Relaxed crystal structures

Zn2GeSiN4 (P21), relaxed in r2SCANh:
{"group": "P2_1", "cell": {"a": 5.332, "b": 5.084, "c": 6.334, "beta": 90.24}, "sites": [["Zn", "2a", 0.079, 0, 0.3721], ["Zn", "2a", 0.4107, 0.5008, 0.8789], ["Ge", "2a", 0.4246, 0.5033, 0.3704], ["Si", "2a", 0.074, -0.0007, 0.8785], ["N", "2a", 0.0572, 0.3427, 0.9037], ["N", "2a", 0.0915, 0.4016, 0.348], ["N", "2a", 0.3864, 0.8999, 0.8597], ["N", "2a", 0.4366, 0.8653, 0.3884]]}

Zn16ZrGe8Si7N32 (P1), relaxed in r2SCANh:
{"group": "P1", "cell": {"a": 9.764, "b": 9.768, "c": 9.781, "alpha": 66.77, "beta": 98.82, "gamma": 63.21}, "sites": [["Zn", "1a", 0.314, 0.4605, 0.8534], ["Zn", "1a", 0.4326, 0.789, 0.1431], ["Zn", "1a", 0.3108, 0.0361, 0.7653], ["Zn", "1a", 0.9317, 0.7119, 0.223], ["Zn", "1a", 0.8042, 0.4635, 0.3437], ["Zn", "1a", 0.9283, 0.7997, 0.6413], ["Zn", "1a", 0.8076, 0.0453, 0.2618], ["Zn", "1a", 0.4351, 0.7055, 0.7307], ["Zn", "1a", 0.3096, 0.9623, 0.3503], ["Zn", "1a", 0.4391, 0.2896, 0.6408], ["Zn", "1a", 0.3053, 0.5462, 0.261], ["Zn", "1a", 0.9321, 0.1978, 0.7355], ["Zn", "1a", 0.809, 0.9606, 0.8491], ["Zn", "1a", 0.9309, 0.29, 0.1417], ["Zn", "1a", 0.8003, 0.5479, 0.7649], ["Zn", "1a", 0.4358, 0.2108, 0.2253], ["Ge", "1a", 0.5586, 0.0402, 0.0227], ["Ge", "1a", 0.6796, 0.7156, 0.9678], ["Ge", "1a", 0.0591, 0.0409, 0.5226], ["Ge", "1a", 0.1861, 0.7193, 0.4688], ["Ge", "1a", 0.5603, 0.5418, 0.5226], ["Ge", "1a", 0.6787, 0.2179, 0.4662], ["Ge", "1a", 0.059, 0.5396, 0.0206], ["Ge", "1a", 0.1827, 0.2037, 0.9795], ["Zr", "1a", 0.0569, 0.4606, 0.5959], ["Si", "1a", 0.6751, 0.7992, 0.3954], ["Si", "1a", 0.5576, 0.4639, 0.0925], ["Si", "1a", 0.1858, 0.7855, 0.8987], ["Si", "1a", 0.0582, 0.96, 0.0962], ["Si", "1a", 0.6863, 0.2858, 0.8988], ["Si", "1a", 0.5524, 0.969, 0.5907], ["Si", "1a", 0.1842, 0.2871, 0.3882], ["N", "1a", 0.3667, 0.1492, 0.5695], ["N", "1a", 0.5161, 0.9637, 0.4126], ["N", "1a", 0.6231, 0.1533, 0.8697], ["N", "1a", 0.2219, 0.9892, 0.133], ["N", "1a", 0.1236, 0.2229, 0.7835], ["N", "1a", 0.7238, 0.8961, 0.2331], ["N", "1a", 0.3679, 0.2142, 0.0184], ["N", "1a", 0.5103, 0.8989, 0.9746], ["N", "1a", 0.8739, 0.142, 0.0724], ["N", "1a", 0.0276, 0.9439, 0.9237], ["N", "1a", 0.1214, 0.1523, 0.3662], ["N", "1a", 0.7134, 1.0049, 0.621], ["N", "1a", 0.618, 0.2588, 0.2577], ["N", "1a", 0.2251, 0.891, 0.7327], ["N", "1a", 0.8693, 0.2158, 0.5196], ["N", "1a", 0.0089, 0.9023, 0.4714], ["N", "1a", 0.3734, 0.6426, 0.072], ["N", "1a", 0.5289, 0.4493, 0.9199], ["N", "1a", 0.6222, 0.6579, 0.3687], ["N", "1a", 0.2437, 0.5007, 0.6289], ["N", "1a", 0.1167, 0.7563, 0.2616], ["N", "1a", 0.7254, 0.3925, 0.7334], ["N", "1a", 0.3743, 0.7197, 0.5186], ["N", "1a", 0.5087, 0.4053, 0.4684], ["N", "1a", 0.8483, 0.6691, 0.5747], ["N", "1a", 0.0169, 0.4551, 0.3898], ["N", "1a", 0.1209, 0.6553, 0.8667], ["N", "1a", 0.7181, 0.4988, 0.1205], ["N", "1a", 0.6109, 0.764, 0.7569], ["N", "1a", 0.2284, 0.3933, 0.2278], ["N", "1a", 0.8688, 0.7159, 0.0151], ["N", "1a", 0.0084, 0.3992, 0.9719]]}

PbZn16Ge8Si7N32 (P1), relaxed in r2SCANh:
{"group": "P1", "cell": {"a": 9.775, "b": 9.779, "c": 9.794, "alpha": 66.68, "beta": 98.83, "gamma": 63.26}, "sites": [["Zn", "1a", 0.314, 0.4605, 0.8534], ["Zn", "1a", 0.4322, 0.7881, 0.1417], ["Zn", "1a", 0.3117, 0.0333, 0.764], ["Zn", "1a", 0.9302, 0.713, 0.2191], ["Zn", "1a", 0.8028, 0.4628, 0.3414], ["Zn", "1a", 0.9264, 0.8026, 0.6408], ["Zn", "1a", 0.8067, 0.0446, 0.2603], ["Zn", "1a", 0.4338, 0.7049, 0.7289], ["Zn", "1a", 0.3086, 0.962, 0.3485], ["Zn", "1a", 0.4414, 0.287, 0.6394], ["Zn", "1a", 0.3042, 0.5457, 0.2593], ["Zn", "1a", 0.9291, 0.1967, 0.7335], ["Zn", "1a", 0.8082, 0.9601, 0.8478], ["Zn", "1a", 0.9303, 0.2893, 0.1402], ["Zn", "1a", 0.7967, 0.5477, 0.7654], ["Zn", "1a", 0.4347, 0.2106, 0.2232], ["Ge", "1a", 0.5578, 0.0395, 0.0213], ["Ge", "1a", 0.6786, 0.7151, 0.9663], ["Ge", "1a", 0.0583, 0.0403, 0.5209], ["Ge", "1a", 0.1852, 0.7197, 0.4664], ["Ge", "1a", 0.5596, 0.5416, 0.5208], ["Ge", "1a", 0.6776, 0.2182, 0.4638], ["Ge", "1a", 0.058, 0.539, 0.0187], ["Ge", "1a", 0.1817, 0.2035, 0.9779], ["Pb", "1a", 0.0552, 0.4624, 0.5955], ["Si", "1a", 0.6735, 0.7994, 0.3934], ["Si", "1a", 0.5571, 0.4633, 0.0908], ["Si", "1a", 0.1851, 0.7846, 0.8974], ["Si", "1a", 0.0576, 0.9593, 0.0946], ["Si", "1a", 0.6857, 0.2849, 0.8977], ["Si", "1a", 0.5511, 0.9691, 0.5891], ["Si", "1a", 0.1839, 0.2863, 0.3872], ["N", "1a", 0.3659, 0.1489, 0.568], ["N", "1a", 0.5152, 0.9634, 0.4111], ["N", "1a", 0.6233, 0.1518, 0.8693], ["N", "1a", 0.2213, 0.9885, 0.1312], ["N", "1a", 0.1238, 0.2143, 0.7855], ["N", "1a", 0.7232, 0.8952, 0.2319], ["N", "1a", 0.3668, 0.2139, 0.0161], ["N", "1a", 0.5101, 0.8979, 0.9737], ["N", "1a", 0.8736, 0.1411, 0.071], ["N", "1a", 0.0272, 0.9421, 0.9229], ["N", "1a", 0.121, 0.1515, 0.3648], ["N", "1a", 0.7109, 1.0064, 0.6193], ["N", "1a", 0.6171, 0.2582, 0.2558], ["N", "1a", 0.2241, 0.8898, 0.731], ["N", "1a", 0.8686, 0.2148, 0.5178], ["N", "1a", 0.0081, 0.9015, 0.4699], ["N", "1a", 0.3729, 0.6419, 0.0704], ["N", "1a", 0.5291, 0.4485, 0.9187], ["N", "1a", 0.6223, 0.6572, 0.3675], ["N", "1a", 0.2521, 0.4982, 0.6304], ["N", "1a", 0.1158, 0.7556, 0.2601], ["N", "1a", 0.7242, 0.392, 0.7318], ["N", "1a", 0.3737, 0.7191, 0.5169], ["N", "1a", 0.5084, 0.4056, 0.4657], ["N", "1a", 0.841, 0.6757, 0.5768], ["N", "1a", 0.0125, 0.4576, 0.3815], ["N", "1a", 0.1203, 0.6546, 0.8654], ["N", "1a", 0.7172, 0.4981, 0.1184], ["N", "1a", 0.6081, 0.7648, 0.7554], ["N", "1a", 0.2276, 0.3925, 0.226], ["N", "1a", 0.8676, 0.7155, 0.0119], ["N", "1a", 0.0076, 0.3986, 0.9699]]}

Zn16Ge8Si7BN32 (P1), relaxed in r2SCANh:
{"group": "P1", "cell": {"a": 9.672, "b": 9.652, "c": 9.699, "alpha": 66.64, "beta": 98.69, "gamma": 63.29}, "sites": [["Zn", "1a", 0.314, 0.4605, 0.8534], ["Zn", "1a", 0.4351, 0.7935, 0.1439], ["Zn", "1a", 0.3055, 0.0555, 0.7623], ["Zn", "1a", 0.9397, 0.7044, 0.2361], ["Zn", "1a", 0.8112, 0.4636, 0.3512], ["Zn", "1a", 0.938, 0.7834, 0.6439], ["Zn", "1a", 0.8097, 0.0472, 0.2638], ["Zn", "1a", 0.4393, 0.7087, 0.7311], ["Zn", "1a", 0.3143, 0.9627, 0.3504], ["Zn", "1a", 0.4328, 0.2917, 0.6467], ["Zn", "1a", 0.3113, 0.5475, 0.2639], ["Zn", "1a", 0.9413, 0.2134, 0.7297], ["Zn", "1a", 0.8147, 0.9628, 0.8511], ["Zn", "1a", 0.9372, 0.2915, 0.1446], ["Zn", "1a", 0.8147, 0.5459, 0.7608], ["Zn", "1a", 0.4397, 0.2048, 0.2343], ["Ge", "1a", 0.564, 0.0401, 0.026], ["Ge", "1a", 0.6836, 0.716, 0.9703], ["Ge", "1a", 0.064, 0.0406, 0.5261], ["Ge", "1a", 0.1785, 0.7143, 0.4689], ["Ge", "1a", 0.5623, 0.5407, 0.5257], ["Ge", "1a", 0.6844, 0.2145, 0.4723], ["Ge", "1a", 0.0637, 0.5409, 0.0264], ["Ge", "1a", 0.1804, 0.2218, 0.9628], ["B", "1a", 0.0571, 0.4632, 0.6008], ["Si", "1a", 0.6979, 0.7808, 0.4048], ["Si", "1a", 0.5608, 0.4645, 0.0961], ["Si", "1a", 0.1899, 0.7897, 0.8992], ["Si", "1a", 0.0604, 0.9665, 0.0936], ["Si", "1a", 0.6896, 0.2891, 0.8997], ["Si", "1a", 0.5651, 0.9607, 0.5977], ["Si", "1a", 0.1949, 0.2872, 0.4066], ["N", "1a", 0.3823, 0.1404, 0.5778], ["N", "1a", 0.5348, 0.9467, 0.4236], ["N", "1a", 0.6247, 0.1571, 0.8694], ["N", "1a", 0.2219, 1.0022, 0.123], ["N", "1a", 0.1153, 0.273, 0.7502], ["N", "1a", 0.7312, 0.8936, 0.2354], ["N", "1a", 0.3735, 0.2167, 0.0218], ["N", "1a", 0.5108, 0.9033, 0.9729], ["N", "1a", 0.8764, 0.1454, 0.0747], ["N", "1a", 0.03, 0.9542, 0.9186], ["N", "1a", 0.1239, 0.1614, 0.3712], ["N", "1a", 0.7276, 0.9948, 0.6276], ["N", "1a", 0.6197, 0.2585, 0.2618], ["N", "1a", 0.2312, 0.8959, 0.7346], ["N", "1a", 0.8737, 0.2181, 0.5211], ["N", "1a", 0.011, 0.903, 0.4738], ["N", "1a", 0.3768, 0.6453, 0.0746], ["N", "1a", 0.5293, 0.4525, 0.9205], ["N", "1a", 0.6255, 0.6556, 0.3695], ["N", "1a", 0.2082, 0.4954, 0.6156], ["N", "1a", 0.1187, 0.7597, 0.2583], ["N", "1a", 0.7293, 0.3956, 0.7344], ["N", "1a", 0.3696, 0.715, 0.5217], ["N", "1a", 0.511, 0.4011, 0.4754], ["N", "1a", 0.8878, 0.6317, 0.5766], ["N", "1a", 0.0423, 0.4515, 0.4383], ["N", "1a", 0.1266, 0.6557, 0.8694], ["N", "1a", 0.7241, 0.4979, 0.1271], ["N", "1a", 0.6232, 0.7552, 0.7623], ["N", "1a", 0.2302, 0.3954, 0.2373], ["N", "1a", 0.8739, 0.716, 0.0241], ["N", "1a", 0.0117, 0.4032, 0.9748]]}

Zn16TiGe8Si7N32 (P1), relaxed in r2SCANh:
{"group": "P1", "cell": {"a": 9.734, "b": 9.733, "c": 9.755, "alpha": 66.7, "beta": 98.76, "gamma": 63.23}, "sites": [["Zn", "1a", 0.314, 0.4605, 0.8534], ["Zn", "1a", 0.4342, 0.7898, 0.1442], ["Zn", "1a", 0.3105, 0.0416, 0.7647], ["Zn", "1a", 0.9357, 0.7092, 0.2293], ["Zn", "1a", 0.809, 0.4625, 0.3488], ["Zn", "1a", 0.9331, 0.7943, 0.6436], ["Zn", "1a", 0.809, 0.0456, 0.2636], ["Zn", "1a", 0.4374, 0.706, 0.7322], ["Zn", "1a", 0.3119, 0.9616, 0.3516], ["Zn", "1a", 0.4372, 0.2897, 0.6431], ["Zn", "1a", 0.3079, 0.546, 0.2633], ["Zn", "1a", 0.9355, 0.2023, 0.7344], ["Zn", "1a", 0.8117, 0.9608, 0.851], ["Zn", "1a", 0.9334, 0.2902, 0.144], ["Zn", "1a", 0.8064, 0.5459, 0.7654], ["Zn", "1a", 0.4378, 0.2088, 0.2293], ["Ge", "1a", 0.5608, 0.0404, 0.0243], ["Ge", "1a", 0.6819, 0.7151, 0.9702], ["Ge", "1a", 0.0613, 0.0406, 0.5246], ["Ge", "1a", 0.1851, 0.7175, 0.4704], ["Ge", "1a", 0.5618, 0.541, 0.5245], ["Ge", "1a", 0.6814, 0.2161, 0.4694], ["Ge", "1a", 0.0612, 0.54, 0.0237], ["Ge", "1a", 0.1835, 0.2088, 0.9769], ["Ti", "1a", 0.0588, 0.462, 0.5964], ["Si", "1a", 0.6815, 0.7941, 0.3976], ["Si", "1a", 0.5595, 0.4637, 0.0949], ["Si", "1a", 0.1878, 0.7865, 0.9001], ["Si", "1a", 0.0597, 0.9617, 0.0967], ["Si", "1a", 0.688, 0.2866, 0.9001], ["Si", "1a", 0.5573, 0.9657, 0.5938], ["Si", "1a", 0.1878, 0.2864, 0.3947], ["N", "1a", 0.3724, 0.1457, 0.5727], ["N", "1a", 0.5227, 0.9578, 0.417], ["N", "1a", 0.624, 0.1547, 0.8701], ["N", "1a", 0.2228, 0.9929, 0.1309], ["N", "1a", 0.1221, 0.2393, 0.7744], ["N", "1a", 0.7267, 0.8953, 0.2342], ["N", "1a", 0.3708, 0.2146, 0.0212], ["N", "1a", 0.5109, 0.9004, 0.9746], ["N", "1a", 0.8754, 0.1428, 0.0743], ["N", "1a", 0.0291, 0.9475, 0.923], ["N", "1a", 0.1236, 0.1536, 0.3686], ["N", "1a", 0.7189, 1.0006, 0.6244], ["N", "1a", 0.6193, 0.2582, 0.2602], ["N", "1a", 0.2277, 0.8925, 0.7345], ["N", "1a", 0.8714, 0.2155, 0.5215], ["N", "1a", 0.0104, 0.9021, 0.4733], ["N", "1a", 0.3752, 0.6431, 0.0742], ["N", "1a", 0.5297, 0.4501, 0.9212], ["N", "1a", 0.6232, 0.6572, 0.3694], ["N", "1a", 0.2342, 0.4995, 0.6282], ["N", "1a", 0.1186, 0.757, 0.2621], ["N", "1a", 0.7278, 0.3932, 0.7347], ["N", "1a", 0.3741, 0.7177, 0.521], ["N", "1a", 0.5103, 0.4032, 0.4721], ["N", "1a", 0.8613, 0.6576, 0.5749], ["N", "1a", 0.0242, 0.4521, 0.4055], ["N", "1a", 0.1232, 0.6555, 0.869], ["N", "1a", 0.7208, 0.4981, 0.1243], ["N", "1a", 0.6163, 0.7602, 0.7599], ["N", "1a", 0.2297, 0.3935, 0.2319], ["N", "1a", 0.8713, 0.7155, 0.02], ["N", "1a", 0.0102, 0.4001, 0.9743]]}

Zn16Ge8Si7CN32 (P1), relaxed in r2SCANh:
{"group": "P1", "cell": {"a": 9.649, "b": 9.65, "c": 9.686, "alpha": 66.45, "beta": 98.47, "gamma": 63.16}, "sites": [["Zn", "1a", 0.314, 0.4605, 0.8534], ["Zn", "1a", 0.4396, 0.7899, 0.1499], ["Zn", "1a", 0.3106, 0.0511, 0.767], ["Zn", "1a", 0.946, 0.7002, 0.2432], ["Zn", "1a", 0.8231, 0.4574, 0.3622], ["Zn", "1a", 0.9442, 0.779, 0.6517], ["Zn", "1a", 0.8126, 0.0449, 0.2693], ["Zn", "1a", 0.443, 0.7051, 0.737], ["Zn", "1a", 0.3182, 0.9592, 0.3562], ["Zn", "1a", 0.434, 0.2895, 0.6517], ["Zn", "1a", 0.3149, 0.544, 0.2701], ["Zn", "1a", 0.9444, 0.2127, 0.7322], ["Zn", "1a", 0.8185, 0.9603, 0.8569], ["Zn", "1a", 0.9413, 0.2887, 0.1509], ["Zn", "1a", 0.8192, 0.5426, 0.7661], ["Zn", "1a", 0.4426, 0.2013, 0.2413], ["Ge", "1a", 0.5678, 0.0381, 0.0311], ["Ge", "1a", 0.6877, 0.7119, 0.9776], ["Ge", "1a", 0.0673, 0.0373, 0.5312], ["Ge", "1a", 0.1807, 0.7092, 0.4756], ["Ge", "1a", 0.5656, 0.5371, 0.5311], ["Ge", "1a", 0.6881, 0.2102, 0.4786], ["Ge", "1a", 0.0674, 0.5389, 0.033], ["Ge", "1a", 0.1846, 0.2232, 0.966], ["C", "1a", 0.0665, 0.4611, 0.5999], ["Si", "1a", 0.704, 0.7748, 0.4086], ["Si", "1a", 0.5645, 0.4614, 0.1024], ["Si", "1a", 0.1935, 0.7875, 0.9053], ["Si", "1a", 0.0639, 0.9651, 0.0986], ["Si", "1a", 0.6928, 0.2872, 0.9053], ["Si", "1a", 0.5695, 0.9563, 0.6042], ["Si", "1a", 0.1951, 0.2863, 0.4144], ["N", "1a", 0.3857, 0.1374, 0.5832], ["N", "1a", 0.5431, 0.9384, 0.432], ["N", "1a", 0.628, 0.1558, 0.8739], ["N", "1a", 0.2249, 1.0026, 0.1244], ["N", "1a", 0.1182, 0.28, 0.7456], ["N", "1a", 0.7358, 0.8905, 0.2402], ["N", "1a", 0.3779, 0.2142, 0.0286], ["N", "1a", 0.5136, 0.9019, 0.9777], ["N", "1a", 0.8797, 0.1436, 0.0804], ["N", "1a", 0.033, 0.9547, 0.9228], ["N", "1a", 0.1289, 0.1575, 0.3772], ["N", "1a", 0.7322, 0.9893, 0.6345], ["N", "1a", 0.6223, 0.255, 0.2679], ["N", "1a", 0.2349, 0.8938, 0.7402], ["N", "1a", 0.8768, 0.2127, 0.5278], ["N", "1a", 0.014, 0.8997, 0.4795], ["N", "1a", 0.3804, 0.643, 0.0809], ["N", "1a", 0.5322, 0.45, 0.9264], ["N", "1a", 0.6293, 0.6517, 0.3754], ["N", "1a", 0.2091, 0.4901, 0.6285], ["N", "1a", 0.1234, 0.7576, 0.2639], ["N", "1a", 0.7338, 0.3935, 0.7396], ["N", "1a", 0.3721, 0.7099, 0.5284], ["N", "1a", 0.5145, 0.397, 0.4822], ["N", "1a", 0.902, 0.6211, 0.5813], ["N", "1a", 0.0396, 0.4501, 0.4473], ["N", "1a", 0.1299, 0.6542, 0.8766], ["N", "1a", 0.7282, 0.4941, 0.135], ["N", "1a", 0.628, 0.7504, 0.7691], ["N", "1a", 0.2322, 0.3928, 0.2446], ["N", "1a", 0.8771, 0.7133, 0.0311], ["N", "1a", 0.015, 0.4024, 0.979]]}

Zn16SnGe8Si7N32 (P1), relaxed in r2SCANh:
{"group": "P1", "cell": {"a": 9.759, "b": 9.762, "c": 9.78, "alpha": 66.66, "beta": 98.78, "gamma": 63.24}, "sites": [["Zn", "1a", 0.314, 0.4605, 0.8534], ["Zn", "1a", 0.433, 0.7884, 0.1429], ["Zn", "1a", 0.3111, 0.0359, 0.7647], ["Zn", "1a", 0.932, 0.7115, 0.2223], ["Zn", "1a", 0.8049, 0.4624, 0.3437], ["Zn", "1a", 0.9283, 0.7998, 0.6419], ["Zn", "1a", 0.8075, 0.0447, 0.2617], ["Zn", "1a", 0.435, 0.7052, 0.7302], ["Zn", "1a", 0.3098, 0.9616, 0.3497], ["Zn", "1a", 0.4401, 0.2879, 0.6411], ["Zn", "1a", 0.3055, 0.5456, 0.2608], ["Zn", "1a", 0.9316, 0.1985, 0.734], ["Zn", "1a", 0.8094, 0.9602, 0.8491], ["Zn", "1a", 0.9315, 0.2893, 0.1417], ["Zn", "1a", 0.7997, 0.5472, 0.7655], ["Zn", "1a", 0.4356, 0.2095, 0.2258], ["Ge", "1a", 0.5589, 0.0395, 0.0226], ["Ge", "1a", 0.6796, 0.7149, 0.9678], ["Ge", "1a", 0.0593, 0.0403, 0.5223], ["Ge", "1a", 0.185, 0.7184, 0.4682], ["Ge", "1a", 0.5604, 0.5411, 0.5223], ["Ge", "1a", 0.6789, 0.2172, 0.4659], ["Ge", "1a", 0.0591, 0.5391, 0.0206], ["Ge", "1a", 0.1821, 0.2055, 0.9771], ["Sn", "1a", 0.0565, 0.4624, 0.5955], ["Si", "1a", 0.677, 0.7967, 0.3956], ["Si", "1a", 0.5578, 0.4632, 0.0924], ["Si", "1a", 0.186, 0.7851, 0.8985], ["Si", "1a", 0.0583, 0.96, 0.0955], ["Si", "1a", 0.6865, 0.2853, 0.8988], ["Si", "1a", 0.5531, 0.9678, 0.591], ["Si", "1a", 0.1849, 0.2865, 0.3903], ["N", "1a", 0.368, 0.1478, 0.57], ["N", "1a", 0.5185, 0.9605, 0.4139], ["N", "1a", 0.6236, 0.1526, 0.8698], ["N", "1a", 0.2217, 0.9902, 0.1307], ["N", "1a", 0.1226, 0.2252, 0.7801], ["N", "1a", 0.7246, 0.8948, 0.233], ["N", "1a", 0.3682, 0.2139, 0.0181], ["N", "1a", 0.5103, 0.8986, 0.9743], ["N", "1a", 0.8742, 0.1415, 0.0723], ["N", "1a", 0.0279, 0.944, 0.923], ["N", "1a", 0.1219, 0.1523, 0.3663], ["N", "1a", 0.7137, 1.0041, 0.6213], ["N", "1a", 0.6178, 0.2579, 0.2575], ["N", "1a", 0.2253, 0.8906, 0.7324], ["N", "1a", 0.8695, 0.2149, 0.5193], ["N", "1a", 0.0088, 0.9015, 0.4713], ["N", "1a", 0.3737, 0.6421, 0.0719], ["N", "1a", 0.5292, 0.4489, 0.9197], ["N", "1a", 0.6228, 0.6568, 0.3685], ["N", "1a", 0.2442, 0.4983, 0.6297], ["N", "1a", 0.1168, 0.7559, 0.261], ["N", "1a", 0.7254, 0.3922, 0.733], ["N", "1a", 0.3736, 0.7181, 0.5186], ["N", "1a", 0.509, 0.4046, 0.4681], ["N", "1a", 0.8498, 0.6674, 0.5765], ["N", "1a", 0.0167, 0.4554, 0.3916], ["N", "1a", 0.1213, 0.6548, 0.8668], ["N", "1a", 0.7185, 0.4978, 0.1205], ["N", "1a", 0.6109, 0.7631, 0.7571], ["N", "1a", 0.228, 0.3927, 0.2284], ["N", "1a", 0.8688, 0.7152, 0.0148], ["N", "1a", 0.0085, 0.3991, 0.9714]]}
